Lu4CS3 (I4/mmm)

This crystal was modelled from Sc4CS3 (I4/mmm; itself a constructed crystal) by replacing Sc by Lu.

How was it computed?
The DFT code relaxed the cell in r2SCAN, with the DFT code's soft PAW datasets, plane waves to 500 eV, Gaussian smearing of 0.1 eV. A copy was also relaxed with the hybrid HSE06 and PBEsol.

Computing times, on virtual CPUs of a shared AMD EPYC server
Method | k-points | One run
r2SCAN | 10×10×10 | 1.7 min on 1 CPU
PBEsol | 10×10×10 | 70 s on 1 CPU
r2SCAN+SOC | 10×10×10 | 70 s on 4 CPUs
HSE06 | 8×8×8 | 49 s on 12 CPUs
One run is the wall time to compute the 8-atom cell from scratch, at fixed geometry with those k-points, plus any analysis of its bands, orbitals and charges, which differs between methods.

The formation energy's elemental references include diamond-cubic C and the S8 molecule. The resistivity is only the part that phonons cause in a perfect, ordered crystal, by the Boltzmann equation with harmonic phonons and no thermal expansion. In tests, half of 74 compounds measured 1.1 to 2 times r2SCAN's value, or 1.2 to 2.1 times PBEsol's, in part from their defects. A quarter measured more, carbides often several times as much, and a few about a third less than was computed. The mean over directions is the inverse of the mean conductivity, and is near a polycrystal's value. HSE06 tends to make a metal's bands too wide and its moments too large, so a GGA is often nearer to measurement.

Where are the atoms?
The crystal is tetragonal (I4/mmm). Its primitive cell in fractional coordinates:
a, b, c = 6.481, 6.481, 6.481 Å; α, β, γ = 131.99°, 131.99°, 70.25°
C 0 0 0
S 0.5 0.5 0
S 0.75 0.25 0.5
S 0.25 0.75 0.5
Lu 0.5 0 0.5
Lu 0 0.5 0.5
Lu 0.221 0.221 0
Lu 0.779 0.779 0

What does the calculation predict?
Method | Formation energy (eV/atom) | Volume per atom (Å³) | Resistivity from phonons at 300 K (mean over directions), in μΩ cm | Bulk modulus (GPa)
r2SCAN | −1.831 | 18.43 | 23.6 | n/a
HSE06 | −1.718 | 18.60 | n/a | n/a
PBEsol | −1.657 | 17.84 | 20.9 | 112

It has no band gap in r2SCAN, and the states at the Fermi level are mainly Lu d. It has none in HSE06 either.

What is known of its stability?
At 0 K, r2SCAN finds no imaginary vibration in a supercell of 64 atoms.